Relaxed structures from a DFT study of interstitial H in amorphous In-Ga-Zn oxide (In:Ga:Zn = 3:1:1)

They can include metastable forms and reference structures, such as a clean host or a free molecule. Learned potentials proposed many of the starting structures, and made any amorphous part.

A periodic cell (Ga14HIn42O98Zn14, charge +1), relaxed in HSE06:
169
Lattice="13.0071 0 0 0 13.0071 0 0 0 13.0071" pbc="T T T"
O 3.353 1.467 0.001
O 2.269 8.566 0.031
O 6.148 10.452 0.177
O 11.593 0.823 0.309
O 8.096 8.279 0.289
O 10.391 5.659 0.481
Ga 5.003 5.892 0.477
Zn 11.409 10.236 0.535
Ga 11.664 7.015 0.595
Zn 8.217 10.23 0.599
O 3.665 11.584 0.579
Ga 1.874 6.872 0.664
O 6.925 5.411 0.757
In 1.699 10.419 0.773
O 8.853 0.483 0.943
Ga 8.011 2.168 0.899
In 12.687 2.477 0.907
In 3.302 3.384 0.919
O 1.267 3.751 1.017
O 1.26 12.596 1.099
O 5.369 7.597 1.177
Ga 2.971 0.275 1.396
O 6.285 2.179 1.532
O 11.975 8.644 1.473
H 8.507 12.683 1.479
Ga 5.083 10.863 1.604
Zn 10.69 0.371 2.02
O 4.484 4.742 1.987
In 7.367 7.238 1.99
O 11.541 11.631 2.11
O 8.642 3.315 2.238
O 8.546 11.303 2.187
O 11.814 3.651 2.347
In 6.539 4.173 2.386
In 10.114 4.957 2.422
O 1.898 6.548 2.475
O 3.575 1.941 2.567
O 11.927 6.368 2.649
O 1.184 10.133 2.739
O 5.579 12.25 2.747
In 0.482 4.974 2.891
O 4.318 9.911 2.947
O 0.382 1.497 3.095
O 8.996 6.591 3.076
In 0.49 12.146 3.123
Ga 12.177 8.114 3.22
In 5.548 1.353 3.323
Zn 10.205 10.908 3.314
O 2.578 12.81 3.29
In 3.656 5.93 3.471
O 6.172 6.07 3.485
O 7.433 8.896 3.464
O 10.401 1.164 3.74
Ga 2.104 1.907 3.757
O 2.085 3.967 3.836
In 7.38 11.509 3.911
O 10.853 9.204 4.041
Zn 2.216 9.136 4.066
O 7.359 0.631 4.22
In 11.899 2.648 4.229
In 8.667 2.391 4.263
O 6.565 3.243 4.267
In 5.524 8.688 4.254
O 10.004 4.057 4.438
In 4.037 11.678 4.352
O 3.642 7.803 4.525
In 9.126 8.078 4.534
O 0.29 8.187 4.719
O 12.427 11.832 4.89
O 12.607 4.589 4.976
O 9.231 11.523 5
O 4.801 0.572 5.211
O 5.826 10.624 5.176
In 6.255 5.148 5.34
O 4.147 5.203 5.361
O 2.601 10.617 5.363
Zn 10.869 12.957 5.376
O 2.001 1.883 5.603
Ga 10.919 5.156 5.622
In 12.342 9.931 5.599
O 10.458 6.929 5.718
In 2.16 4.26 5.919
O 6.077 7.35 5.962
O 11.859 1.706 6.072
In 6.859 0.854 6.288
O 8.688 1.831 6.292
O 8.569 8.954 6.432
O 1.909 6.312 6.477
In 3.885 7.004 6.583
Ga 0.542 7.451 6.663
In 3.623 1.225 6.836
O 6.986 4.379 7.045
Zn 0.446 1.885 7.116
O 0.694 9.218 7.066
Zn 5.539 10.725 7.11
In 9.074 11.112 7.1
Ga 7.263 7.897 7.248
O 10.994 9.98 7.192
O 3.578 3.388 7.301
O 10.492 4.472 7.301
In 2.391 10.428 7.408
O 7.053 12.094 7.411
O 10.55 12.72 7.401
In 10.337 1.926 7.571
O 0.867 3.866 7.567
In 10.289 7.935 7.609
O 3.701 8.821 7.693
O 4.038 11.977 7.71
O 5.567 1.581 7.792
O 12.273 6.846 7.918
O 8.472 6.789 8.06
O 1.999 1.274 8.31
In 5.393 3.918 8.315
O 4.83 6.105 8.326
O 6.301 9.141 8.271
Zn 11.889 11.523 8.252
In 12.185 4.631 8.488
In 8.512 4.763 8.494
O 0.988 11.412 8.715
O 12.073 2.398 8.808
In 2.262 3.252 9.011
O 9.348 2.94 9.092
In 5.619 12.919 9.083
O 8.8 10.717 9.159
In 4.688 7.926 9.338
O 10.334 8.357 9.668
Ga 7.226 10.03 9.667
O 6.943 3.948 9.805
In 1.985 12.857 9.83
O 4.141 3.365 9.95
O 11.784 11.2 10.129
O 5.998 11.249 10.217
O 2.974 7.116 10.276
In 12.148 7.478 10.263
O 11.921 5.426 10.382
O 0.732 8.721 10.409
Zn 10.169 10.269 10.449
O 3.921 0.096 10.533
In 8.175 2.061 10.477
Ga 0.399 10.515 10.607
O 6.421 1.071 10.702
In 11.741 1.717 10.714
O 1.756 4.319 10.662
O 7.389 8.59 10.767
O 9.877 0.845 10.869
O 8.901 5.597 10.934
O 0.492 0.639 11.033
In 3.64 5.257 10.985
O 4.433 9.127 11.125
O 2.304 10.724 11.068
Ga 2.485 8.649 11.184
In 9.123 7.605 11.444
In 4.716 1.963 11.478
O 5.55 6.338 11.606
In 4.391 11.229 11.553
In 7.075 4.799 11.716
Zn 0.324 4.729 11.816
Zn 10.465 4.731 11.786
O 11.902 3.324 12.067
O 11.075 7.929 12.066
O 8.204 3.037 12.323
Zn 9.867 12.706 12.335
O 4.86 3.848 12.434
In 6.036 8.425 12.375
O 9.793 10.789 12.439
O 0.019 10.732 12.507
Zn 0.036 12.69 12.635
O 0.28 6.337 12.932
O 3.169 5.784 12.985

A periodic cell (Ga14HIn42O98Zn14, charge +1), relaxed in r2SCAN:
169
Lattice="13.0071 0 0 0 13.0071 0 0 0 13.0071" pbc="T T T"
O 2.264 8.496 0.044
O 3.165 5.806 0.066
O 8.12 8.306 0.232
O 3.608 11.256 0.243
O 11.721 0.801 0.275
O 6.381 10.493 0.287
O 10.336 5.742 0.475
Ga 5.008 6.007 0.561
Ga 11.633 7.084 0.605
Zn 11.467 10.314 0.595
O 6.924 5.485 0.744
Ga 1.794 6.836 0.721
Zn 8.367 10.251 0.68
Ga 8.099 2.238 0.818
O 8.878 0.606 0.942
In 3.275 3.459 0.92
In 12.682 2.484 0.986
O 1.232 3.834 1.049
In 1.806 10.319 0.968
O 5.403 7.698 1.281
O 1.537 12.587 1.29
Ga 3.212 0.36 1.36
O 6.321 2.272 1.418
Ga 5.05 10.96 1.408
O 12.063 8.696 1.496
Zn 10.556 0.312 1.934
O 4.514 4.791 2.038
In 7.455 7.272 1.967
O 11.683 11.717 2.077
O 8.665 3.401 2.205
O 4.754 12.658 2.203
O 8.858 11.04 2.344
O 11.779 3.694 2.386
In 6.585 4.184 2.367
In 10.125 5.026 2.435
O 1.803 6.649 2.53
H 7.855 0.197 2.632
O 3.451 1.971 2.565
O 11.927 6.413 2.659
In 0.441 4.999 2.933
O 1.192 10.122 2.897
O 4.426 10.1 2.883
O 9.169 6.783 2.983
O 0.345 1.566 3.095
In 5.518 1.413 3.187
In 0.498 12.194 3.21
Ga 12.256 8.139 3.252
Zn 10.508 10.965 3.438
O 7.394 0.29 3.498
In 3.504 5.839 3.528
O 6.492 5.972 3.494
O 7.431 8.906 3.524
O 10.397 1.167 3.701
Ga 2.063 1.803 3.83
O 2.116 4.136 3.858
O 2.358 12.917 3.917
In 7.623 11.11 3.998
O 10.955 9.2 4.128
In 8.7 2.408 4.16
O 6.6 3.05 4.249
In 5.46 8.722 4.167
Zn 2.131 9.017 4.206
In 11.873 2.657 4.255
In 3.996 11.707 4.345
O 9.964 4.108 4.47
O 3.645 7.766 4.457
In 9.198 8.099 4.56
O 0.332 8.151 4.808
O 12.24 11.769 4.84
O 12.603 4.586 5.032
O 4.984 0.625 5.145
O 5.849 10.695 5.107
O 9.31 11.551 5.127
O 4.227 5.223 5.389
In 6.321 5.167 5.355
O 2.824 10.393 5.409
Zn 10.779 12.998 5.415
O 1.976 2.067 5.651
Ga 10.916 5.155 5.68
In 12.369 9.923 5.717
O 10.488 6.933 5.768
O 6.077 7.415 5.881
In 2.111 4.292 5.969
O 8.712 1.595 6.088
O 11.833 1.708 6.107
In 6.807 0.929 6.3
O 8.572 9.013 6.411
O 1.957 6.34 6.529
In 3.94 7.057 6.581
In 3.607 1.279 6.813
Ga 0.563 7.434 6.782
O 7.043 4.283 7.006
Zn 5.552 10.78 7.06
Zn 0.406 1.882 7.186
Ga 7.241 7.95 7.193
O 0.708 9.202 7.188
In 9.092 11.153 7.21
O 3.561 3.477 7.328
O 10.45 4.474 7.348
O 10.986 9.987 7.281
In 2.402 10.475 7.433
O 7.052 12.154 7.42
O 10.549 12.734 7.487
In 10.311 1.87 7.61
O 0.804 3.907 7.633
In 10.276 7.953 7.641
O 4.067 12.069 7.595
O 5.534 1.657 7.794
O 3.683 8.814 7.793
O 8.433 6.832 8.023
O 12.265 6.846 8.017
O 0.919 11.874 8.007
O 5.043 6.178 8.246
O 6.315 9.232 8.193
Zn 12.014 11.576 8.198
O 2 1.41 8.286
In 5.393 3.966 8.29
In 8.485 4.813 8.525
In 12.115 4.583 8.587
O 12.003 2.374 8.919
O 9.145 2.864 8.94
In 2.239 3.334 9.059
In 5.596 12.962 9.065
O 8.786 10.783 9.273
In 4.78 7.899 9.377
In 1.808 12.883 9.642
O 10.297 8.389 9.697
Ga 7.193 10.054 9.661
O 6.9 4.004 9.822
O 4.153 3.394 9.937
O 11.942 11.083 10.076
O 3.009 6.91 10.179
O 5.878 11.215 10.15
In 12.113 7.456 10.295
O 3.838 0.189 10.392
In 8.153 2.077 10.499
O 11.866 5.406 10.463
Zn 10.235 10.333 10.477
O 2.147 10.932 10.46
O 0.779 8.621 10.557
O 6.416 1.055 10.722
O 7.248 8.549 10.695
O 1.755 4.217 10.839
Ga 0.405 10.402 10.847
O 9.825 0.819 10.873
In 11.727 1.651 10.874
O 8.893 5.637 10.862
O 0.515 0.619 11.082
In 3.668 5.166 11.09
O 4.278 9.081 11.127
Ga 2.494 8.298 11.222
In 4.104 11.224 11.234
In 4.691 1.966 11.436
In 9.1 7.651 11.418
In 7.045 4.886 11.709
O 5.507 6.441 11.676
Zn 0.257 4.697 11.88
Zn 10.355 4.689 11.854
O 11.07 8.029 12.086
O 11.818 3.339 12.158
O 8.32 3.195 12.274
O 4.871 3.87 12.438
In 6.029 8.548 12.425
O 9.892 10.825 12.449
Zn 9.697 12.742 12.405
O 0.193 10.777 12.656
Zn 0.298 12.761 12.788
O 0.228 6.357 12.916
O 3.341 1.534 12.958

A periodic cell (Ga14HIn42O98Zn14, charge +1), relaxed in HSE06:
169
Lattice="13.0071 0 0 0 13.0071 0 0 0 13.0071" pbc="T T T"
O 3.18 5.825 0.076
O 2.244 8.493 0.05
O 8.124 8.282 0.238
O 3.617 11.22 0.226
O 11.772 0.856 0.303
O 6.375 10.474 0.278
O 10.368 5.734 0.5
Ga 5.022 5.992 0.567
Ga 11.643 7.085 0.594
Zn 11.47 10.329 0.596
Ga 1.801 6.829 0.737
Zn 8.358 10.234 0.668
Ga 8.095 2.237 0.821
O 6.924 5.465 0.751
O 8.897 0.617 0.934
In 3.287 3.455 0.948
In 1.815 10.33 0.947
In 12.694 2.544 0.984
O 1.262 3.835 1.111
O 5.426 7.684 1.268
O 1.554 12.59 1.288
Ga 3.211 0.383 1.385
O 6.326 2.264 1.439
Ga 5.052 10.963 1.393
O 12.025 8.689 1.501
Zn 10.588 0.356 1.923
In 7.457 7.258 1.97
O 4.516 4.797 2.057
O 11.678 11.732 2.076
O 8.671 3.397 2.204
O 4.749 12.662 2.187
O 8.843 10.999 2.346
O 11.785 3.698 2.409
In 6.589 4.171 2.369
In 10.128 5.027 2.446
O 1.8 6.642 2.54
H 7.846 0.176 2.62
O 3.452 1.97 2.598
O 11.931 6.401 2.679
O 1.219 10.141 2.869
O 4.471 10.12 2.889
In 0.437 5.004 2.974
O 9.168 6.78 2.984
O 0.348 1.563 3.136
In 5.53 1.398 3.196
In 0.502 12.183 3.2
Ga 12.222 8.125 3.252
Zn 10.498 10.953 3.416
O 7.379 0.247 3.479
In 3.487 5.838 3.531
O 6.529 5.941 3.496
O 7.422 8.886 3.539
O 10.398 1.179 3.706
Ga 2.062 1.77 3.855
O 2.104 4.173 3.908
O 2.36 12.896 3.916
In 7.628 11.097 3.996
O 10.929 9.188 4.124
In 8.702 2.411 4.16
O 6.607 3.029 4.237
In 5.459 8.739 4.182
Zn 2.129 9.024 4.192
In 11.87 2.651 4.267
In 4.01 11.708 4.334
O 3.657 7.767 4.438
O 9.942 4.109 4.473
In 9.178 8.089 4.561
O 0.317 8.17 4.787
O 12.247 11.752 4.826
O 12.563 4.572 5.048
O 4.995 0.617 5.149
O 5.865 10.699 5.108
O 9.302 11.534 5.13
In 6.301 5.171 5.344
O 4.223 5.236 5.387
O 2.861 10.389 5.395
Zn 10.783 12.985 5.401
O 2.012 2.064 5.668
Ga 10.887 5.153 5.681
In 12.334 9.909 5.696
O 10.456 6.928 5.769
O 6.066 7.418 5.88
In 2.143 4.3 5.996
O 8.703 1.573 6.066
O 11.83 1.71 6.122
In 6.808 0.928 6.317
O 8.558 8.995 6.42
O 1.954 6.353 6.517
In 3.933 7.069 6.56
In 3.621 1.276 6.83
Ga 0.567 7.452 6.777
O 7.002 4.294 6.99
O 0.703 9.224 7.143
Zn 5.569 10.81 7.058
Zn 0.424 1.903 7.172
Ga 7.221 7.942 7.204
In 9.097 11.143 7.205
O 3.572 3.484 7.349
O 10.977 9.965 7.267
O 10.436 4.513 7.369
In 2.398 10.486 7.395
O 7.056 12.163 7.43
O 10.56 12.708 7.478
In 10.31 1.818 7.619
O 0.821 3.91 7.65
In 10.25 7.941 7.634
O 4.066 12.077 7.599
O 5.528 1.648 7.793
O 3.638 8.807 7.777
O 8.415 6.815 8.018
O 12.266 6.865 7.997
O 0.94 11.867 8.019
O 5.02 6.201 8.232
O 6.289 9.219 8.206
Zn 12.032 11.54 8.193
O 2.007 1.418 8.299
In 5.39 3.999 8.307
In 8.474 4.786 8.463
In 12.118 4.59 8.564
O 9.039 2.798 8.838
O 11.953 2.407 8.933
In 2.26 3.332 9.067
In 5.587 12.974 9.079
In 4.715 7.907 9.348
O 8.771 10.772 9.253
In 1.815 12.884 9.644
O 10.29 8.377 9.682
Ga 7.177 10.055 9.659
O 6.918 4.059 9.811
O 4.171 3.406 9.948
O 11.948 11.039 10.063
O 5.869 11.225 10.148
O 3.006 6.891 10.207
In 12.11 7.479 10.258
O 3.838 0.188 10.404
O 11.903 5.433 10.428
In 8.151 2.094 10.487
Zn 10.225 10.331 10.456
O 2.142 10.954 10.485
O 0.783 8.619 10.562
O 6.407 1.088 10.707
O 7.282 8.584 10.726
O 1.782 4.197 10.843
O 9.835 0.865 10.888
In 11.74 1.674 10.883
O 8.917 5.65 10.903
Ga 0.412 10.399 10.856
O 0.494 0.604 11.058
In 3.676 5.158 11.118
O 4.274 9.067 11.111
Ga 2.49 8.28 11.241
In 4.1 11.212 11.225
In 4.687 1.97 11.448
In 9.106 7.659 11.421
In 7.079 4.906 11.709
O 5.523 6.42 11.688
Zn 0.273 4.735 11.83
Zn 10.404 4.738 11.853
O 11.847 3.365 12.142
O 11.079 8 12.062
O 8.27 3.175 12.265
In 6.037 8.53 12.419
O 9.883 10.829 12.436
Zn 9.659 12.742 12.384
O 4.839 3.861 12.461
O 0.195 10.788 12.659
Zn 0.312 12.78 12.79
O 0.24 6.348 12.934
O 3.356 1.542 12.98

A periodic cell (Ga14HIn42O98Zn14, charge -1), relaxed in r2SCAN:
169
Lattice="13.0071 0 0 0 13.0071 0 0 0 13.0071" pbc="T T T"
O 8.137 8.335 0.291
O 6.372 10.458 0.408
O 3.526 11.227 0.399
O 10.335 5.712 0.473
Ga 4.985 5.958 0.494
Ga 1.822 6.889 0.597
Ga 11.63 7.062 0.63
Zn 11.452 10.341 0.61
O 6.913 5.473 0.732
Zn 8.361 10.32 0.705
O 8.894 0.625 0.78
Ga 8.039 2.197 0.843
In 3.221 3.442 0.887
In 12.572 2.382 0.971
O 1.148 3.781 0.952
In 1.734 10.288 0.986
O 5.362 7.652 1.236
Ga 3.243 0.293 1.274
O 1.502 12.611 1.288
O 6.273 2.232 1.47
O 12.051 8.707 1.479
Ga 5.01 10.922 1.492
O 4.472 4.773 1.991
In 7.409 7.273 1.975
O 11.561 11.752 2.092
Zn 10.004 0.008 2.186
O 8.611 3.364 2.232
O 11.745 3.679 2.342
O 4.729 12.622 2.289
In 6.535 4.184 2.351
In 10.078 4.987 2.421
O 1.815 6.705 2.422
O 8.861 11.209 2.376
O 3.401 1.92 2.537
O 11.922 6.426 2.625
In 0.441 5.005 2.83
O 1.065 10.051 2.905
O 0.28 1.549 3.049
O 9.096 6.715 3.022
O 4.381 10.042 2.952
In 0.391 12.189 3.15
In 5.495 1.385 3.242
Ga 12.332 8.157 3.221
In 3.522 5.89 3.481
O 6.365 6.023 3.467
O 7.465 8.963 3.514
Zn 10.534 10.905 3.549
O 10.311 1.128 3.761
Ga 2.019 1.682 3.781
O 2.121 4.261 3.791
O 2.22 12.833 3.947
In 7.586 11.275 4.019
O 7.262 0.422 4.054
O 10.993 9.143 4.139
In 8.619 2.373 4.231
In 11.818 2.65 4.217
In 5.504 8.722 4.219
Zn 2.155 8.985 4.16
O 6.536 3.148 4.253
In 3.929 11.7 4.378
O 9.95 4.074 4.456
O 3.67 7.763 4.485
In 9.204 8.089 4.556
O 0.357 8.098 4.811
O 12.213 11.732 4.845
O 12.59 4.58 4.967
O 4.751 0.602 5.127
O 5.833 10.687 5.13
O 9.331 11.521 5.136
In 6.308 5.144 5.324
O 4.219 5.222 5.369
O 2.717 10.382 5.382
Zn 10.795 13.006 5.46
O 1.936 2.123 5.56
Ga 10.92 5.134 5.654
In 12.445 9.898 5.73
O 10.463 6.904 5.777
In 2.112 4.295 5.904
O 6.118 7.39 5.917
O 11.82 1.714 6.077
In 6.812 0.776 6.152
O 8.679 1.714 6.233
O 8.618 8.991 6.425
O 1.984 6.313 6.552
In 3.968 7.005 6.615
In 3.582 1.327 6.752
Ga 0.568 7.378 6.759
O 7.048 4.377 7.024
Zn 5.539 10.677 7.099
Zn 0.381 1.921 7.154
Ga 7.305 7.918 7.211
O 0.745 9.133 7.193
In 9.122 11.135 7.212
O 3.561 3.468 7.303
O 10.491 4.428 7.316
O 11.038 9.983 7.278
In 2.442 10.402 7.416
O 7.072 12.075 7.366
O 10.563 12.752 7.496
O 5.559 1.63 7.636
In 10.301 1.937 7.62
O 0.823 3.906 7.594
O 4.059 11.973 7.577
In 10.333 7.945 7.662
O 3.813 8.835 7.732
O 12.275 6.804 7.989
O 8.494 6.838 8.081
O 0.941 11.706 8.121
O 1.978 1.355 8.193
O 6.385 9.172 8.237
Zn 11.996 11.588 8.233
In 5.407 3.908 8.285
O 4.957 6.139 8.339
In 12.145 4.58 8.585
In 8.503 4.82 8.551
O 12.073 2.355 8.873
In 5.617 12.969 8.948
In 2.244 3.269 9.032
O 9.346 2.995 9.114
O 8.858 10.749 9.259
In 4.838 7.944 9.411
In 1.946 12.786 9.575
O 10.357 8.383 9.722
Ga 7.253 10.067 9.673
O 6.915 4.01 9.781
O 4.134 3.384 9.945
O 11.92 11.183 10.126
O 5.971 11.268 10.063
O 3.861 0.227 10.237
O 3.047 7.154 10.248
In 12.154 7.436 10.369
O 6.437 1.157 10.501
In 8.245 2.03 10.505
O 11.845 5.4 10.455
O 0.734 8.69 10.516
Zn 10.259 10.316 10.519
O 1.705 4.377 10.674
O 2.268 10.781 10.672
O 9.907 0.766 10.765
In 11.818 1.606 10.822
O 7.32 8.591 10.75
Ga 0.395 10.462 10.842
O 8.871 5.634 10.908
O 0.659 0.6 10.962
In 3.643 5.259 10.976
Ga 2.56 8.702 11.13
O 4.451 9.257 11.154
In 4.733 1.888 11.464
In 9.108 7.639 11.459
In 4.402 11.468 11.459
O 5.511 6.429 11.626
In 7.012 4.827 11.693
Zn 10.386 4.692 11.816
Zn 0.299 4.638 11.931
O 11.823 3.317 12.118
O 11.056 8.013 12.123
O 8.236 3.14 12.286
O 4.871 3.859 12.412
In 6.042 8.554 12.444
Zn 9.972 12.803 12.4
H 5.231 12.857 12.413
O 9.89 10.841 12.475
O 0.156 10.798 12.663
Zn 0.439 12.781 12.682
O 3.242 1.544 12.916
O 0.219 6.369 12.877
O 11.784 0.732 13.005
O 3.137 5.758 12.999
O 2.278 8.556 12.979

A periodic cell (Ga14HIn42O98Zn14, charge -1), relaxed in HSE06:
169
Lattice="13.0071 0 0 0 13.0071 0 0 0 13.0071" pbc="T T T"
O 11.831 0.773 0.021
O 3.155 5.742 0.044
O 2.233 8.452 0.021
O 8.156 8.333 0.284
O 3.557 11.012 0.317
O 6.403 10.457 0.391
O 10.341 5.716 0.502
Ga 5.014 5.978 0.532
Ga 11.631 7.056 0.624
Zn 11.488 10.338 0.612
O 6.921 5.46 0.744
Ga 1.796 6.797 0.677
Zn 8.375 10.33 0.696
O 8.92 0.646 0.783
Ga 8.044 2.204 0.847
In 3.226 3.474 0.907
In 12.581 2.428 0.974
In 1.768 10.257 0.97
O 1.164 3.779 1.067
O 5.405 7.672 1.239
Ga 3.209 0.41 1.345
O 1.555 12.591 1.256
Ga 5.017 10.963 1.429
O 6.289 2.228 1.494
O 12.019 8.679 1.507
O 4.487 4.792 2.022
In 7.443 7.273 1.966
O 11.575 11.754 2.087
Zn 10.005 0.01 2.199
O 8.616 3.363 2.235
O 4.709 12.665 2.204
O 11.72 3.658 2.367
In 6.549 4.175 2.36
In 10.072 4.988 2.438
O 8.869 11.215 2.388
O 1.788 6.658 2.486
O 3.395 1.962 2.577
O 11.921 6.386 2.653
In 0.419 4.966 2.9
O 1.115 10.087 2.878
O 4.464 10.121 2.945
O 9.131 6.745 3.01
O 0.278 1.546 3.082
In 0.412 12.182 3.125
In 5.508 1.376 3.249
Ga 12.265 8.106 3.248
In 3.494 5.873 3.501
O 6.46 5.989 3.466
O 7.473 8.959 3.514
Zn 10.545 10.894 3.538
O 10.293 1.124 3.779
Ga 2.007 1.697 3.815
O 2.106 4.259 3.862
O 2.237 12.844 3.907
In 7.604 11.274 4.027
O 7.251 0.405 4.069
O 10.958 9.129 4.15
In 8.607 2.372 4.24
In 11.79 2.627 4.227
In 5.513 8.763 4.199
Zn 2.142 8.997 4.159
O 6.536 3.13 4.251
O 3.692 7.777 4.431
In 3.941 11.711 4.358
O 9.911 4.075 4.466
In 9.17 8.085 4.571
O 0.335 8.123 4.801
O 12.216 11.714 4.814
O 12.536 4.546 4.985
O 4.743 0.597 5.114
O 5.865 10.701 5.132
O 9.332 11.503 5.154
In 6.306 5.15 5.311
O 4.231 5.244 5.365
O 2.778 10.375 5.369
Zn 10.8 12.985 5.463
O 1.957 2.123 5.592
Ga 10.879 5.13 5.655
In 12.405 9.895 5.719
O 10.434 6.9 5.777
In 2.154 4.305 5.949
O 6.117 7.419 5.877
O 11.807 1.714 6.094
In 6.817 0.77 6.161
O 8.681 1.695 6.224
O 8.597 8.976 6.446
O 1.989 6.346 6.51
In 3.974 7.047 6.56
In 3.6 1.325 6.763
Ga 0.584 7.415 6.761
O 7.032 4.368 6.997
Zn 0.386 1.962 7.143
Zn 5.565 10.728 7.091
Ga 7.265 7.91 7.221
O 0.743 9.177 7.157
In 9.12 11.125 7.225
O 3.585 3.481 7.314
O 10.469 4.483 7.343
O 11.019 9.963 7.269
In 2.439 10.448 7.387
O 7.084 12.093 7.39
O 10.566 12.726 7.505
O 5.562 1.617 7.625
In 10.293 1.885 7.63
O 0.849 3.947 7.627
O 4.064 11.992 7.556
In 10.295 7.936 7.652
O 3.718 8.809 7.74
O 12.284 6.849 7.983
O 0.947 11.782 8.023
O 8.467 6.824 8.07
O 1.982 1.406 8.185
O 5.02 6.197 8.247
O 6.341 9.17 8.234
Zn 12.025 11.552 8.222
In 5.415 3.957 8.285
In 8.489 4.801 8.499
In 12.141 4.606 8.558
O 12.034 2.406 8.873
O 9.249 2.939 9.038
In 2.276 3.284 9.043
In 5.604 12.989 8.969
O 8.817 10.747 9.268
In 4.759 7.928 9.362
In 1.899 12.846 9.541
O 10.343 8.379 9.707
Ga 7.2 10.075 9.67
O 6.916 4.089 9.776
O 4.176 3.381 9.928
O 5.874 11.24 10.042
O 11.976 11.06 10.091
O 3.84 0.3 10.187
O 3.053 6.954 10.235
In 12.156 7.49 10.315
O 11.909 5.444 10.424
O 6.442 1.159 10.515
In 8.247 2.022 10.517
O 0.826 8.662 10.533
Zn 10.253 10.345 10.506
O 2.235 10.992 10.593
O 9.934 0.804 10.784
In 11.826 1.661 10.827
O 1.767 4.243 10.769
O 7.317 8.626 10.773
Ga 0.476 10.444 10.849
O 0.612 0.62 10.939
O 8.896 5.662 10.943
In 3.693 5.148 11.061
O 4.347 9.154 11.11
Ga 2.568 8.402 11.22
In 4.253 11.453 11.379
In 4.715 1.858 11.471
In 9.113 7.666 11.458
In 7.048 4.856 11.698
O 5.518 6.408 11.677
Zn 10.412 4.746 11.827
Zn 0.284 4.676 11.856
O 11.825 3.353 12.116
O 11.085 7.986 12.093
O 8.204 3.132 12.279
O 4.858 3.815 12.429
In 6.032 8.575 12.435
H 5.114 12.813 12.368
Zn 10.012 12.831 12.417
O 9.923 10.859 12.474
O 0.196 10.781 12.66
Zn 0.46 12.785 12.665
O 3.223 1.588 12.939
O 0.212 6.322 12.917
